Relaxed point defects in KLiSiAs2 (Fddd)

Each is one defect in a periodic cell, named by the atoms that it adds and removes. Nearby atoms may have rearranged, and its site needn't be the most stable one. Unless it was free, the lattice is the bulk crystal's, which may come from another functional.

One As vacancy (As31K16Li16Si16, charge -1), relaxed in r2SCAN:
79
Lattice="8.3328 8.3134 0 4.1664 -12.4701 0 0 -4.1567 -13.976" pbc="T T T"
Si 7.102 -13.39 -13.959
Si 5.194 -7.279 -13.969
Si 3.159 -9.402 -13.944
Li 11.47 -5.358 -13.936
Si 9.417 -3.179 -13.909
Li 7.303 -1.053 -13.881
Li 9.37 0.993 -13.912
Si 5.126 -15.451 -13.807
As 9.518 -9.492 -12.625
As 5.088 -9.222 -12.585
As 5.345 -5.339 -12.618
As 9.195 -5.106 -12.563
As 5.018 -0.864 -12.574
As 0.851 -5.147 -12.517
As 9.59 -1.26 -12.542
K 3.007 -3.089 -10.725
K 7.366 -11.34 -10.572
K 3.103 -7.216 -10.557
K 7.274 0.999 -10.6
K 11.377 -7.367 -10.545
K 7.281 -7.266 -10.537
K 7.239 -3.093 -10.532
K 3.094 -11.332 -10.35
As 5.043 -13.663 -8.467
As 9.209 -9.496 -8.373
As 5.389 -9.184 -8.399
As 5.036 -5.34 -8.39
As 1.237 -5.039 -8.404
As 9.53 -5.045 -8.398
As 9.193 -1.175 -8.382
As 5.393 -0.877 -8.382
Li 5.222 -11.43 -7.022
Li 3.13 -9.333 -7.009
Si 7.291 -9.348 -6.988
Si 5.213 -7.265 -7.007
Li 9.379 -7.27 -6.967
Si 3.131 -5.184 -6.988
Li 7.287 -5.197 -6.999
Si 11.465 -5.19 -7.04
Si 1.061 -3.11 -7.044
Li 5.211 -3.11 -6.981
Si 9.374 -3.113 -7.015
Li 3.126 -1.034 -7.039
Si 7.291 -1.03 -6.973
Si 5.214 1.045 -6.999
Li 9.379 1.053 -6.974
Li 7.306 3.126 -7.006
As 11.303 -3.272 -5.656
As 7.11 -7.434 -5.601
As 3.309 -7.104 -5.599
As 2.944 -3.257 -5.613
As 7.478 -2.96 -5.601
As 7.118 0.894 -5.59
As 3.293 1.191 -5.617
As 7.502 5.38 -5.636
K 9.448 -5.209 -3.472
K 5.206 -9.34 -3.402
K 5.274 -5.217 -3.444
K 9.4 -1.1 -3.423
K 1.042 -1.035 -3.387
K 5.152 -0.984 -3.448
K 5.18 3.085 -3.378
K 9.417 3.103 -3.399
As 7.535 -7.293 -1.538
As 3.271 -3.314 -1.356
As 11.554 -3.323 -1.447
As 7.076 -2.93 -1.417
As 3.048 -7.225 -1.278
As 7.503 0.895 -1.345
As 2.885 1.227 -1.336
As 7.161 5.306 -1.337
Li 5.382 -7.263 -0.063
Li 7.322 -5.169 -0.074
Li 9.352 -3.152 -0.081
Si 9.343 -7.286 -0.016
Li 3.035 -1.013 -0.003
Si 7.279 -1.043 -0.009
Li 5.139 1.114 -0.03
Si 7.323 7.275 0.001

One Si vacancy (As32K16Li16Si15, charge -4), relaxed in r2SCAN:
79
Lattice="8.3328 8.3134 0 4.1664 -12.4701 0 0 -4.1567 -13.976" pbc="T T T"
Li 3.333 -13.712 -13.957
Li 7.269 -9.328 -13.968
Si 11.625 -9.18 -13.973
Si 5.122 -7.187 -13.97
Li 2.915 -4.988 -13.956
Si 9.46 -3.202 -13.971
Si 2.959 -1.208 -13.974
Li 7.315 -1.061 -13.963
Si 5.208 1.041 -13.959
Li 5.266 -11.394 -13.874
Li 9.316 1.006 -13.867
As 9.532 -9.463 -12.635
As 5.015 -9.094 -12.588
As 5.373 -5.279 -12.605
As 9.211 -5.113 -12.608
As 9.572 -1.299 -12.583
As 5.05 -0.923 -12.635
As 5.387 -13.411 -12.433
As 0.861 -5.289 -12.429
K 11.584 -7.229 -10.85
K 2.99 -3.157 -10.848
K 7.365 -11.393 -10.671
K 7.217 1.003 -10.672
K 3.26 -11.521 -10.627
K 7.345 -7.328 -10.629
K 2.994 -7.18 -10.627
K 7.244 -3.062 -10.624
As 5.023 -13.689 -8.379
As 9.207 -9.497 -8.379
As 5.394 -9.187 -8.406
As 5.016 -5.347 -8.386
As 9.557 -5.052 -8.403
As 1.226 -5.028 -8.361
As 9.181 -1.188 -8.393
As 5.383 -0.89 -8.372
Li 5.207 -11.436 -7.001
Li 3.128 -9.352 -7.027
Si 7.292 -9.357 -6.992
Si 5.207 -7.273 -7.011
Li 9.379 -7.274 -6.967
Si 3.121 -5.187 -6.962
Li 7.291 -5.203 -7.018
Si 11.459 -5.204 -6.983
Si 1.041 -3.116 -6.973
Li 5.2 -3.118 -6.967
Si 9.377 -3.124 -7.028
Li 3.115 -1.045 -7.01
Si 7.286 -1.036 -6.974
Si 5.202 1.043 -7.007
Li 9.373 1.046 -6.969
Li 7.294 3.131 -6.999
As 7.102 -7.44 -5.6
As 3.312 -7.125 -5.596
As 2.95 -3.268 -5.569
As 11.276 -3.268 -5.633
As 7.477 -2.97 -5.61
As 7.106 0.888 -5.595
As 3.294 1.195 -5.622
As 7.468 5.362 -5.573
K 5.23 -5.268 -3.343
K 9.396 -5.218 -3.317
K 9.452 -1.2 -3.345
K 5.122 -0.883 -3.344
K 5.192 3.139 -3.316
K 9.342 3.195 -3.337
K 5.233 -9.426 -3.128
K 1.018 -0.957 -3.131
As 11.385 -3.267 -1.513
As 3.201 1.193 -1.515
As 3.034 -7.135 -1.379
As 3.212 -3.248 -1.374
As 7.013 -2.94 -1.409
As 7.567 0.866 -1.406
As 7.429 -7.419 -1.332
As 7.158 5.344 -1.328
Li 9.324 -3.171 -0.128
Li 5.257 1.093 -0.124
Si 3.126 -5.194 -0.025
Si 7.292 -1.038 -0.017

One interstitial As atom (As33K16Li16Si16, charge +1), loosely relaxed in r2SCAN:
81
Lattice="8.3328 8.3134 0 4.1664 -12.4701 0 0 -4.1567 -13.976" pbc="T T T"
Si 5.292 -7.253 -13.956
Si 7.351 -5.196 -13.969
Li 5.241 -3.137 -13.96
Si 9.41 -3.088 -13.973
Si 3.101 -9.33 -13.924
Li 3.179 -5.206 -13.916
As 9.587 -9.488 -12.65
As 0.879 -5.05 -12.651
As 5.419 -13.695 -12.592
As 5.159 -9.297 -12.613
As 9.303 -5.007 -12.625
As 9.517 -1.169 -12.571
As 5.059 -0.874 -12.595
As 5.466 -5.394 -12.525
K 3.087 -11.366 -10.452
K 7.263 -11.387 -10.508
As 5.197 -8.044 -10.483
K 11.691 -7.274 -10.499
K 8.148 -7.119 -10.538
K 7.302 -3.135 -10.487
K 7.064 1 -10.505
K 2.263 -7.096 -10.419
K 3.187 -3.112 -10.448
As 9.242 -9.513 -8.4
As 5.261 -9.308 -8.364
As 4.952 -5.405 -8.426
As 9.564 -5.024 -8.357
As 9.13 -1.184 -8.35
As 5.335 -0.919 -8.362
As 5.029 -13.664 -8.338
As 1.128 -5.005 -8.295
Si 7.323 -9.351 -7.058
Li 7.257 -5.212 -7.059
Li 5.156 -11.514 -6.953
Li 3.012 -9.347 -6.985
Si 5.131 -7.271 -7.002
Li 9.383 -7.259 -6.972
Si 3.081 -5.205 -6.969
Li 5.182 -3.157 -6.976
Si 9.344 -3.111 -6.976
Li 3.115 -1.053 -6.984
Si 5.18 1.021 -7.006
Si 11.45 -5.181 -6.946
Si 1.013 -3.092 -6.926
Si 7.233 -1.063 -6.949
Li 9.299 1.041 -6.928
Li 7.252 3.129 -6.917
As 7.066 -7.45 -5.677
As 3.256 -7.139 -5.591
As 2.95 -3.284 -5.572
As 11.26 -3.242 -5.581
As 7.424 -3.001 -5.595
As 7.045 0.861 -5.564
As 3.252 1.23 -5.648
As 7.439 5.382 -5.54
K 5.227 -9.387 -3.515
K 5.215 -5.216 -3.505
K 9.368 -5.197 -3.507
K 5.185 -1.061 -3.465
K 9.373 -1.061 -3.494
K 1.075 -1.043 -3.483
K 5.207 3.096 -3.497
K 9.364 3.116 -3.474
As 7.479 -7.436 -1.406
As 3.011 -7.065 -1.355
As 11.675 -3.259 -1.444
As 7.164 -2.953 -1.392
As 7.495 0.884 -1.373
As 3.013 1.173 -1.387
As 7.132 5.342 -1.441
As 3.37 -3.281 -1.333
Si 11.482 -5.194 -0.084
Li 1.045 -3.112 -0.051
Li 9.439 -3.092 -0.065
Li 3.178 -9.351 -0.015
Li 5.264 -7.373 -0.017
Li 7.391 -5.195 -0.037
Si 1.075 1.034 -0.025
Si 3.16 3.104 -0.022
Li 7.295 3.131 -0.008
Si 5.236 5.193 -0.019

One interstitial As atom (As33K16Li16Si16, charge +3), loosely relaxed in r2SCAN:
81
Lattice="8.3328 8.3134 0 4.1664 -12.4701 0 0 -4.1567 -13.976" pbc="T T T"
Si 3.151 -9.246 -13.961
Si 5.265 -7.271 -13.963
Li 9.096 -7.433 -13.926
Li 7.235 -1.016 -13.95
Li 3.199 -5.257 -13.849
Si 1.222 -3.257 -13.836
Si 7.253 2.968 -13.797
As 9.2 -4.868 -12.693
As 4.722 -0.925 -12.737
As 5.35 -13.614 -12.643
As 5.065 -9.19 -12.581
As 11.114 -6.371 -12.618
As 5.558 -5.324 -12.622
As 9.539 -1.174 -12.599
As 9.453 -9.601 -12.524
As 0.888 -5.134 -12.461
K 3.165 -11.414 -10.356
K 3.129 -7.335 -10.363
K 7.327 -7.318 -10.354
K 7.338 0.981 -10.358
K 7.272 -11.434 -10.331
K 7.275 -3.19 -10.266
K 3.122 -3.103 -10.294
K 11.468 -7.613 -9.768
As 5.396 -9.249 -8.352
As 5.058 -5.385 -8.375
As 9.591 -5.068 -8.352
As 9.241 -1.222 -8.353
As 5.388 -0.918 -8.38
As 5.087 -13.673 -8.328
As 9.219 -9.551 -8.318
As 1.26 -5.102 -8.292
Li 3.153 -9.383 -6.978
Si 5.236 -7.31 -6.996
Li 7.313 -5.229 -7.008
Si 1.097 -3.141 -6.952
Li 5.233 -3.146 -6.993
Si 9.399 -3.144 -6.968
Li 3.161 -1.057 -6.967
Si 7.308 -1.077 -6.991
Si 5.22 0.991 -6.966
Li 5.239 -11.455 -6.932
Si 7.304 -9.386 -6.949
Li 9.38 -7.304 -6.939
Si 3.18 -5.232 -6.937
Si 11.496 -5.208 -6.949
Li 9.404 0.988 -6.937
Li 7.31 3.044 -6.916
As 7.144 -7.443 -5.603
As 3.336 -7.162 -5.58
As 3.015 -3.285 -5.579
As 11.312 -3.29 -5.551
As 7.468 -3.004 -5.617
As 7.13 0.827 -5.584
As 3.319 1.161 -5.56
As 7.487 5.321 -5.594
K 5.217 -9.372 -3.692
K 9.312 -5.265 -3.657
K 9.345 -0.992 -3.685
K 9.31 3.136 -3.687
K 5.226 -5.131 -3.641
K 1.112 -1.089 -3.636
K 5.171 -1.1 -3.624
K 5.284 3.125 -3.637
As 7.407 -7.372 -1.612
As 2.952 -6.859 -1.576
As 7.122 -3.008 -1.501
As 7.456 0.943 -1.495
As 2.885 1.047 -1.497
As 3.338 -3.186 -1.36
As 7.062 5.364 -1.357
As 11.587 -3.182 -0.944
Si 7.198 -9.347 -0.385
Li 3.17 -8.91 -0.378
Si 7.278 -1.044 -0.242
Si 9.395 1.245 -0.186
Si 9.224 -7.272 -0.061
Li 5.24 -7.143 -0.144
Li 5.18 1.015 -0.126
Li 7.229 -5.237 -0.046
Li 1.054 -3.135 -0.026

One interstitial As atom (As33K16Li16Si16, charge -1), relaxed in r2SCAN:
81
Lattice="8.3328 8.3134 0 4.1664 -12.4701 0 0 -4.1567 -13.976" pbc="T T T"
Li 7.226 -9.402 -13.958
Li 3.011 -5.156 -13.963
Si 4.876 -15.593 -13.929
Si 3.256 -0.984 -13.777
Li 5.176 -11.647 -13.734
As 9.092 -5.057 -12.812
As 9.501 -1.222 -12.673
As 4.081 -13.897 -12.574
As 9.511 -9.502 -12.609
As 4.952 -9.181 -12.64
As 5.276 -5.332 -12.638
As 0.796 -5.127 -12.613
As 5.305 -0.89 -12.584
As 6.236 -13.283 -11.813
K 7.311 -7.214 -10.607
K 7.386 -3.092 -10.623
K 7.373 0.973 -10.61
K 3.238 -11.475 -10.512
K 3.093 -7.304 -10.528
K 3.32 -3.361 -10.418
K 7.664 -11.117 -10.27
K 11.474 -7.544 -10.216
As 5.498 -9.195 -8.356
As 5.084 -5.388 -8.385
As 9.61 -5.066 -8.372
As 9.25 -1.2 -8.409
As 5.443 -0.841 -8.371
As 5.086 -13.658 -8.346
As 1.252 -5.06 -8.32
As 9.342 -9.418 -8.197
Li 5.271 -11.431 -6.951
Li 3.187 -9.361 -7.036
Si 5.272 -7.283 -6.98
Si 3.182 -5.21 -6.97
Li 7.34 -5.208 -7.024
Si 11.523 -5.185 -6.953
Si 1.099 -3.095 -6.965
Li 5.262 -3.119 -7.024
Si 9.424 -3.127 -7.026
Li 3.182 -1.029 -7.006
Si 7.351 -1.034 -6.998
Li 9.426 1.015 -6.977
Si 7.369 -9.325 -6.897
Si 5.29 1.049 -6.933
Li 7.387 3.132 -6.859
Li 9.447 -7.219 -6.847
As 3.351 -7.143 -5.608
As 3.037 -3.272 -5.61
As 11.312 -3.243 -5.605
As 7.498 -2.981 -5.649
As 7.198 0.855 -5.561
As 3.36 1.19 -5.552
As 7.15 -7.397 -5.537
As 7.553 5.395 -5.527
K 9.31 -1.032 -3.57
K 9.341 -5.192 -3.483
K 5.206 -1.087 -3.537
K 9.303 3.216 -3.548
K 5.181 -9.288 -3.423
K 5.183 -5.209 -3.425
K 1.131 -1.015 -3.446
K 5.186 3.106 -3.407
As 2.827 -7.012 -1.564
As 11.492 -3.404 -1.585
As 7.325 0.905 -1.534
As 7.106 5.338 -1.475
As 3.224 -3.23 -1.446
As 7.019 -2.987 -1.43
As 7.463 -7.469 -1.342
As 2.723 1.332 -1.184
Li 11.053 -1.008 -0.539
Si 3.068 -5.182 -0.091
Si 11.402 -5.237 -0.066
Li 9.304 -3.181 -0.097
Si 7.15 -1.006 -0.128
Si 9.26 1.065 -0.149
Li 7.321 3.122 -0.132
Li 9.336 5.185 -0.069
Si 5.111 -3.104 -0.027
Li 5.142 1.067 -0.039
Si 5.245 5.176 -0.003

One interstitial K atom (As32K17Li16Si16, charge +1), relaxed in r2SCAN:
81
Lattice="8.3328 8.3134 0 4.1664 -12.4701 0 0 -4.1567 -13.976" pbc="T T T"
As 9.551 -9.528 -12.671
As 5.009 -9.249 -12.712
As 5.357 -5.386 -12.663
As 9.228 -5.017 -12.668
As 9.569 -1.151 -12.713
As 5.024 -0.871 -12.673
As 5.38 -13.657 -12.622
As 0.868 -5.057 -12.618
K 7.282 -8.23 -10.764
K 7.292 -2.149 -10.763
K 11.483 -7.13 -10.55
K 3.099 -3.263 -10.555
K 3.111 -11.392 -10.488
K 3.134 -7.319 -10.487
K 7.287 -11.808 -10.329
K 7.294 1.418 -10.328
K 7.298 -5.186 -10.214
As 9.179 -9.503 -8.35
As 5.051 -13.664 -8.334
As 5.335 -9.223 -8.321
As 4.958 -5.363 -8.263
As 1.2 -5.041 -8.338
As 9.629 -5.034 -8.254
As 9.248 -1.177 -8.319
As 5.405 -0.888 -8.35
Si 7.267 -9.366 -6.952
Si 1.044 -3.119 -6.963
Li 3.134 -1.06 -6.968
Si 7.314 -1.03 -6.951
Si 5.208 1.04 -6.971
Li 7.285 3.136 -6.971
Li 5.208 -11.441 -6.928
Li 3.125 -9.355 -6.919
Si 5.175 -7.3 -6.928
Li 9.371 -7.282 -6.927
Si 3.069 -5.205 -6.888
Li 7.292 -5.199 -6.86
Si 11.518 -5.189 -6.88
Li 5.213 -3.114 -6.934
Si 9.411 -3.096 -6.921
Li 9.376 1.046 -6.932
As 7.095 -7.458 -5.558
As 2.944 -3.263 -5.551
As 7.485 -2.939 -5.558
As 7.115 0.897 -5.586
As 3.303 1.178 -5.583
As 3.273 -7.135 -5.522
As 11.313 -3.258 -5.513
As 7.478 5.337 -5.547
K 5.179 -9.378 -3.495
K 5.225 -5.2 -3.514
K 9.354 -5.188 -3.503
K 1.068 -1.04 -3.494
K 5.2 -1.034 -3.506
K 9.399 -1.03 -3.489
K 5.223 3.1 -3.515
K 9.341 3.125 -3.508
As 7.462 -7.452 -1.475
As 2.938 -7.137 -1.477
As 3.305 -3.256 -1.478
As 7.114 5.37 -1.471
As 11.639 -3.269 -1.419
As 7.13 -2.964 -1.441
As 7.443 0.882 -1.441
As 2.941 1.181 -1.421
Si 7.274 -9.355 -0.074
Li 5.207 -7.304 -0.1
Si 9.371 -7.277 -0.078
Si 3.123 -5.197 -0.144
Li 7.293 -5.232 -0.107
Si 11.471 -5.199 -0.068
Li 1.038 -3.094 -0.097
Si 5.207 -3.145 -0.071
Li 9.38 -3.126 -0.065
Si 7.291 -1.043 -0.068
Li 5.198 1.039 -0.062
Si 9.369 1.059 -0.071
Li 7.284 3.149 -0.106
Li 3.138 -9.35 -0.04
Li 3.109 -1.049 -0.037
Si 1.039 1.034 -0.008

One interstitial Si atom (As32K16Li16Si17, charge +2), loosely relaxed in r2SCAN:
81
Lattice="8.3328 8.3134 0 4.1664 -12.4701 0 0 -4.1567 -13.976" pbc="T T T"
Si 3.126 -1.156 -13.967
Si 5.096 -7.147 -13.895
Li 3.058 -5.166 -13.862
Si 7.35 -5.07 -13.879
Si 1.013 -3.152 -13.938
Li 7.379 -1.064 -13.931
As 9.415 -9.616 -12.742
Si 7.502 -7.995 -12.727
As 5.391 -13.698 -12.563
As 5.242 -9.213 -12.618
As 0.716 -5.077 -12.573
As 9.291 -5.024 -12.556
As 9.806 -1.204 -12.65
As 5.06 -0.91 -12.593
As 5.394 -5.262 -12.523
K 3.16 -11.44 -10.355
K 7.272 -11.41 -10.407
K 3.159 -7.308 -10.351
K 11.387 -7.253 -10.402
K 3.143 -3.074 -10.372
K 7.302 -3.063 -10.422
K 7.265 1.106 -10.362
K 7.284 -6.956 -9.778
As 4.998 -13.64 -8.361
As 9.172 -9.479 -8.361
As 1.188 -5.018 -8.378
As 5.364 -0.871 -8.355
As 5.321 -9.195 -8.33
As 4.995 -5.289 -8.294
As 9.516 -4.994 -8.294
As 9.177 -1.18 -8.34
Li 5.175 -11.424 -6.951
Li 3.088 -9.343 -6.957
Si 7.254 -9.345 -6.966
Si 5.156 -7.255 -6.956
Si 1.012 -3.097 -6.993
Li 3.094 -1.02 -7.001
Si 7.266 -1.013 -6.95
Si 5.187 1.06 -6.987
Li 9.343 1.064 -6.981
Li 7.271 3.143 -7.004
Li 9.364 -7.254 -6.931
Si 3.069 -5.168 -6.944
Si 11.441 -5.172 -6.938
Li 7.26 -5.131 -6.891
Li 5.182 -3.069 -6.918
Si 9.354 -3.078 -6.921
As 7.089 -7.414 -5.595
As 3.239 -7.107 -5.584
As 2.912 -3.237 -5.578
As 7.102 0.922 -5.593
As 3.273 1.196 -5.597
As 7.446 5.355 -5.585
As 11.275 -3.251 -5.548
As 7.439 -2.911 -5.517
K 5.173 -5.176 -3.651
K 5.298 3.083 -3.66
K 5.22 -9.428 -3.597
K 9.406 -5.274 -3.631
K 1.077 -1.032 -3.586
K 5.179 -1 -3.555
K 9.444 -0.977 -3.594
K 9.34 3.103 -3.572
As 7.486 -7.704 -1.573
As 3.047 -7.172 -1.512
As 11.666 -3.274 -1.468
As 3.33 -3.203 -1.429
As 7.548 0.898 -1.374
As 2.922 1.094 -1.362
As 7.15 5.295 -1.449
As 7.167 -2.996 -1.119
Li 7.302 -5.592 -0.443
Si 3.253 -5.234 -0.214
Si 11.448 -5.211 -0.151
Si 5.195 5.018 -0.159
Li 5.243 -7.406 -0.094
Li 9.605 -3.029 -0.053
Li 5.222 1.061 -0.055
Li 3.204 -9.353 -0.02
Li 1.065 -3.126 -0.032
Si 9.517 1.026 -0.026

One interstitial Si atom (As32K16Li16Si17, charge +1, atomic moments summing to 0.5 μB), loosely relaxed in r2SCAN:
81
Lattice="8.3328 8.3134 0 4.1664 -12.4701 0 0 -4.1567 -13.976" pbc="T T T"
Si 1.068 -3.149 -13.966
Li 5.209 -3.15 -13.974
Si 5.156 -7.297 -13.852
Li 3.13 -5.207 -13.893
Si 7.342 -5.145 -13.851
As 9.595 -9.647 -12.744
As 5.4 -13.685 -12.609
As 5.073 -9.322 -12.647
Si 7.843 -8.019 -12.611
As 0.81 -5.073 -12.604
As 9.304 -5.003 -12.563
As 9.556 -1.165 -12.646
As 5.053 -0.892 -12.626
As 5.4 -5.358 -12.497
K 7.248 -11.282 -10.527
K 3.191 -7.31 -10.453
K 11.348 -7.257 -10.462
K 7.312 -3.023 -10.5
K 3.107 -11.404 -10.444
K 3.126 -3.078 -10.427
K 7.316 1.066 -10.423
K 7.229 -6.914 -9.785
As 4.979 -13.635 -8.386
As 9.163 -9.468 -8.377
As 1.187 -5.012 -8.376
As 5.372 -0.861 -8.371
As 5.305 -9.179 -8.322
As 4.977 -5.274 -8.282
As 9.508 -4.974 -8.299
As 9.179 -1.17 -8.329
Li 5.167 -11.42 -6.968
Si 7.248 -9.335 -6.975
Si 1.003 -3.084 -7.003
Li 3.089 -1.012 -7.034
Si 5.184 1.069 -7.005
Li 9.343 1.072 -6.97
Li 7.265 3.153 -7.013
Li 3.083 -9.332 -6.941
Si 5.145 -7.242 -6.947
Li 9.361 -7.241 -6.939
Si 3.06 -5.157 -6.929
Si 11.434 -5.164 -6.947
Li 7.253 -5.111 -6.883
Li 5.178 -3.054 -6.911
Si 9.353 -3.068 -6.914
Si 7.263 -1.002 -6.949
As 7.085 -7.405 -5.6
As 3.238 -7.092 -5.56
As 2.902 -3.218 -5.581
As 7.089 0.932 -5.596
As 3.27 1.198 -5.618
As 7.439 5.367 -5.592
As 11.273 -3.251 -5.544
As 7.438 -2.896 -5.509
K 5.241 -9.435 -3.587
K 9.378 -5.236 -3.564
K 1.102 -1.044 -3.573
K 5.28 3.059 -3.621
K 5.176 -5.218 -3.538
K 5.213 -1.021 -3.482
K 9.445 -0.992 -3.522
K 9.343 3.127 -3.534
As 7.484 -7.639 -1.582
As 2.944 -7.133 -1.486
As 11.725 -3.262 -1.497
As 7.17 5.297 -1.517
As 3.355 -3.241 -1.392
As 7.452 0.819 -1.382
As 2.982 1.097 -1.381
As 7.288 -3.128 -0.993
Li 7.196 -5.656 -0.187
Si 5.223 5.038 -0.197
Si 7.374 7.252 -0.192
Li 5.173 -7.391 -0.136
Si 3.124 -5.227 -0.094
Li 1.061 -3.127 -0.073
Li 3.198 -9.303 -0.043
Li 9.746 -2.976 -0.024
Si 9.407 1.054 -0.026
Si 3.139 3.029 -0.036
Li 7.312 3.083 -0.036

As in place of one K atom (As33K15Li16Si16, charge -2), loosely relaxed in r2SCAN:
80
Lattice="8.3328 8.3134 0 4.1664 -12.4701 0 0 -4.1567 -13.976" pbc="T T T"
Li 7.293 -9.378 -13.97
Li 5.203 -3.133 -13.956
Si 9.373 -3.113 -13.974
Si 1.027 -3.119 -13.885
Li 3.122 -5.155 -13.815
As 5.361 -13.606 -12.605
As 9.543 -9.52 -12.628
As 5.026 -9.201 -12.602
As 5.452 -5.381 -12.598
As 9.213 -5.034 -12.594
As 9.531 -1.188 -12.607
As 5.048 -0.872 -12.624
As 0.81 -5.056 -12.525
K 3.148 -7.022 -10.623
K 3.081 -11.376 -10.451
K 7.324 -7.352 -10.472
K 11.574 -7.192 -10.548
K 7.288 1.033 -10.535
K 6.898 -3.16 -10.439
K 7.263 -11.827 -10.349
As 2.522 -3.634 -9.969
As 1.296 -4.972 -8.459
As 4.984 -13.725 -8.376
As 9.199 -9.475 -8.374
As 5.014 -5.421 -8.365
As 9.224 -1.211 -8.395
As 5.442 -0.832 -8.357
As 5.404 -9.224 -8.339
As 9.538 -5.034 -8.331
Li 5.136 -3.115 -7.094
Li 3.133 -1.141 -7.128
Li 5.202 -11.493 -6.967
Li 3.155 -9.37 -6.986
Li 7.255 -5.205 -6.97
Si 9.376 -3.11 -6.971
Si 7.336 -0.991 -6.983
Li 9.464 1.02 -7.049
Si 5.264 1.078 -6.996
Li 7.284 3.22 -7.048
Si 7.304 -9.356 -6.947
Si 5.216 -7.306 -6.921
Li 9.364 -7.244 -6.926
Si 3.171 -5.215 -6.922
Si 11.445 -5.196 -6.9
Si 1.024 -3.083 -6.919
As 2.976 -3.259 -5.555
As 7.432 -2.933 -5.616
As 7.226 0.987 -5.642
As 3.331 1.15 -5.624
As 7.146 -7.453 -5.527
As 3.286 -7.176 -5.529
As 11.264 -3.231 -5.544
As 7.416 5.347 -5.5
K 5.214 -9.371 -3.458
K 5.183 -5.181 -3.496
K 9.372 -5.196 -3.488
K 1.065 -1.039 -3.468
K 5.237 -1.021 -3.548
K 9.402 -1.037 -3.52
K 5.197 3.114 -3.501
K 9.34 3.122 -3.505
As 7.109 5.309 -1.453
As 7.449 -7.434 -1.412
As 2.939 -7.084 -1.411
As 11.653 -3.25 -1.389
As 3.289 -3.217 -1.361
As 7.137 -2.996 -1.428
As 7.466 0.862 -1.406
As 2.948 1.164 -1.331
Si 7.301 7.25 -0.063
Li 3.132 -9.325 -0.015
Si 7.273 -9.347 -0.005
Li 5.192 -7.266 -0.049
Si 3.112 -5.168 -0.023
Si 5.233 -3.121 0.001
Li 9.398 -3.133 -0.035
Si 7.322 -1.075 -0.04
Li 7.283 3.112 -0.026
Si 5.213 5.188 -0.029
Li 9.341 5.231 -0.018

As in place of one K atom (As33K15Li16Si16, charge +1, atomic moments summing to 0.5 μB), loosely relaxed in r2SCAN:
80
Lattice="8.3328 8.3134 0 4.1664 -12.4701 0 0 -4.1567 -13.976" pbc="T T T"
Li 7.314 -9.313 -13.968
Li 5.273 -3.081 -13.955
Si 9.408 -3.085 -13.969
Li 3.133 -13.474 -13.904
Li 5.256 -11.381 -13.923
Si 11.44 -9.238 -13.888
Li 1.107 -7.263 -13.895
Li 3.211 -5.117 -13.931
Si 3.226 -1.031 -13.902
Li 7.343 -1.009 -13.943
Si 5.259 1.067 -13.89
As 5.073 -9.152 -12.588
As 5.434 -5.332 -12.634
As 9.196 -5.001 -12.598
As 9.591 -1.18 -12.573
As 5.416 -13.677 -12.511
As 9.527 -9.45 -12.536
As 0.953 -4.91 -12.488
As 5.124 -0.857 -12.526
K 3.206 -7.092 -10.556
K 3.086 -11.375 -10.459
K 7.179 -7.304 -10.505
K 10.851 -7.247 -10.477
As 1.58 -3.148 -10.495
K 7.047 -3.139 -10.487
K 7.319 1.002 -10.489
K 7.345 -11.586 -10.406
As 5.075 -13.792 -8.501
As 1.24 -5.017 -8.477
As 9.193 -9.534 -8.371
As 5.406 -9.223 -8.388
As 5.128 -5.379 -8.384
As 9.492 -5.091 -8.401
As 9.221 -1.235 -8.426
As 5.452 -0.898 -8.368
Li 5.255 -11.457 -7.075
Li 3.148 -9.379 -7.055
Si 11.424 -5.295 -7.077
Si 3.202 -5.199 -7.063
Li 3.197 -1.132 -7.098
Li 9.402 0.996 -7.068
Li 7.293 3.105 -7.065
Si 7.292 -9.401 -6.971
Si 5.236 -7.302 -6.999
Li 9.342 -7.326 -6.961
Si 1.078 -3.167 -6.979
Li 5.278 -3.135 -7.007
Si 9.398 -3.144 -7.038
Si 7.349 -1.041 -6.982
Si 5.255 1.008 -7
Li 7.306 -5.234 -6.928
As 3.278 -7.114 -5.669
As 11.36 -3.37 -5.714
As 3.295 1.096 -5.652
As 7.114 -7.491 -5.557
As 2.991 -3.306 -5.639
As 7.542 -2.965 -5.588
As 7.194 0.915 -5.63
As 7.493 5.306 -5.636
K 5.203 -9.343 -3.468
K 5.2 -5.198 -3.479
K 9.402 -5.18 -3.477
K 1.08 -1.047 -3.502
K 5.251 -1.03 -3.529
K 9.399 -0.985 -3.504
K 5.201 3.071 -3.517
K 9.422 3.091 -3.49
As 3.028 -7.111 -1.352
As 3.293 -3.212 -1.362
As 11.67 -3.218 -1.356
As 7.157 -2.951 -1.444
As 7.502 0.934 -1.409
As 3.01 1.247 -1.369
As 7.521 -7.433 -1.316
As 7.201 5.465 -1.268
Si 7.321 -1.018 -0.064
Si 5.265 -11.365 -0.022
Si 3.162 -5.16 0
Si 5.254 -3.089 -0.017
Li 9.365 -3.064 -0.023
